Relaxed structures: Ag(111) on Sn-ended Zr2SnC(0001) (211 MAX structure)

The metal film is strained to fit the substrate, and the learned potential PET-MAD placed it. DFT then relaxed the substrate's upper half and the film's two nearest planes, with the rest of the film rigid.

The substrate's slab alone (14 C, 14 Sn and 28 Zr atoms), relaxed in r2SCAN+rVV10:
56
Lattice="-1.6828 8.7439 0 -8.4138 2.9146 0 0 0 32.7754" pbc="T T F"
Zr -3.367 1.947 5.5
Zr -8.415 4.862 5.5
Zr -5.05 4.862 5.5
Zr -1.684 4.862 5.5
Zr -6.733 7.777 5.5
Zr -3.367 7.777 5.5
Zr -8.415 10.691 5.5
C -0.001 0.004 6.723
C -5.05 2.919 6.723
C -1.684 2.919 6.723
C -6.732 5.834 6.723
C -3.367 5.834 6.723
C -8.415 8.748 6.723
C -5.05 8.748 6.723
Zr -1.684 0.976 7.977
Zr -6.732 3.89 7.977
Zr -3.367 3.89 7.977
Zr -8.415 6.805 7.977
Zr -5.05 6.805 7.977
Zr -1.684 6.805 7.977
Zr -6.732 9.72 7.977
Sn -3.365 1.943 10.399
Sn -8.414 4.858 10.399
Sn -5.048 4.858 10.399
Sn -1.683 4.858 10.399
Sn -6.731 7.772 10.399
Sn -3.365 7.772 10.399
Sn -8.414 10.687 10.399
Zr -1.681 0.972 12.806
Zr -6.73 3.889 12.799
Zr -3.364 3.89 12.8
Zr -8.413 6.804 12.802
Zr -5.044 6.806 12.806
Zr -1.684 6.804 12.806
Zr -6.728 9.718 12.8
C -5.046 2.918 14.049
C 0 0.002 14.059
C -1.679 2.916 14.055
C -6.729 5.835 14.053
C -3.363 5.835 14.061
C -8.415 8.745 14.053
C -5.044 8.746 14.06
Zr -3.362 1.949 15.298
Zr -8.408 4.861 15.302
Zr -5.049 4.862 15.296
Zr -1.683 4.859 15.305
Zr -6.73 7.779 15.303
Zr -3.362 7.776 15.322
Zr -8.411 10.688 15.293
Sn -6.69 3.874 17.831
Sn -3.398 3.863 17.843
Sn -6.737 9.761 17.834
Sn -1.657 1.006 17.869
Sn -8.408 6.804 17.854
Sn -5.082 6.808 17.87
Sn -1.65 6.778 17.87

The substrate's slab alone (14 C, 14 Sn and 28 Zr atoms), relaxed in r2SCAN+rVV10:
56
Lattice="-1.6828 8.7439 0 -8.4138 2.9146 0 0 0 32.7754" pbc="T T F"
Zr -3.367 1.947 5.5
Zr -8.415 4.862 5.5
Zr -5.05 4.862 5.5
Zr -1.684 4.862 5.5
Zr -6.733 7.777 5.5
Zr -3.367 7.777 5.5
Zr -8.415 10.691 5.5
C -0.001 0.004 6.723
C -5.05 2.919 6.723
C -1.684 2.919 6.723
C -6.732 5.834 6.723
C -3.367 5.834 6.723
C -8.415 8.748 6.723
C -5.05 8.748 6.723
Zr -1.684 0.976 7.977
Zr -6.732 3.89 7.977
Zr -3.367 3.89 7.977
Zr -8.415 6.805 7.977
Zr -5.05 6.805 7.977
Zr -1.684 6.805 7.977
Zr -6.732 9.72 7.977
Sn -3.365 1.943 10.399
Sn -8.414 4.858 10.399
Sn -5.048 4.858 10.399
Sn -1.683 4.858 10.399
Sn -6.731 7.772 10.399
Sn -3.365 7.772 10.399
Sn -8.414 10.687 10.399
Zr -1.683 0.971 12.805
Zr -6.731 3.886 12.805
Zr -3.365 3.886 12.805
Zr -8.414 6.801 12.805
Zr -5.048 6.801 12.805
Zr -1.683 6.801 12.805
Zr -6.731 9.715 12.805
C 0 0 14.052
C -5.048 2.914 14.052
C -1.683 2.914 14.052
C -6.731 5.829 14.052
C -3.366 5.829 14.052
C -8.414 8.744 14.052
C -5.048 8.744 14.052
Zr -3.365 1.944 15.295
Zr -8.414 4.858 15.295
Zr -5.048 4.858 15.295
Zr -1.683 4.858 15.295
Zr -6.731 7.773 15.295
Zr -3.365 7.773 15.295
Zr -8.414 10.687 15.295
Sn -1.683 0.97 17.868
Sn -6.731 3.885 17.868
Sn -3.366 3.885 17.868
Sn -8.414 6.799 17.868
Sn -5.049 6.799 17.868
Sn -1.683 6.799 17.868
Sn -6.731 9.714 17.868

The strained film alone (36 Ag atoms), relaxed in r2SCAN+rVV10:
36
Lattice="-1.6828 8.7439 0 -8.4138 2.9146 0 0 0 32.7754" pbc="T T F"
Ag -2.218 1.903 20.301
Ag -5.023 2.875 20.301
Ag -7.827 3.846 20.301
Ag -2.779 4.818 20.301
Ag -5.584 5.789 20.301
Ag -8.388 6.761 20.301
Ag -3.34 7.733 20.301
Ag -6.145 8.704 20.301
Ag -8.949 9.676 20.301
Ag -0.535 2.227 22.585
Ag -3.339 3.199 22.585
Ag -6.144 4.17 22.585
Ag -1.096 5.142 22.585
Ag -3.9 6.113 22.585
Ag -6.705 7.085 22.585
Ag -1.656 8.056 22.585
Ag -4.461 9.028 22.585
Ag -7.266 9.999 22.585
Ag -1.093 0.61 24.873
Ag -3.898 1.581 24.873
Ag -6.702 2.553 24.873
Ag -1.654 3.525 24.873
Ag -4.459 4.496 24.873
Ag -7.263 5.468 24.873
Ag -2.215 6.439 24.873
Ag -5.02 7.411 24.873
Ag -7.824 8.382 24.873
Ag -2.215 1.905 27.226
Ag -5.02 2.877 27.226
Ag -7.824 3.848 27.226
Ag -2.776 4.82 27.226
Ag -5.581 5.792 27.226
Ag -8.385 6.763 27.226
Ag -3.337 7.734 27.226
Ag -6.142 8.706 27.226
Ag -8.946 9.678 27.226
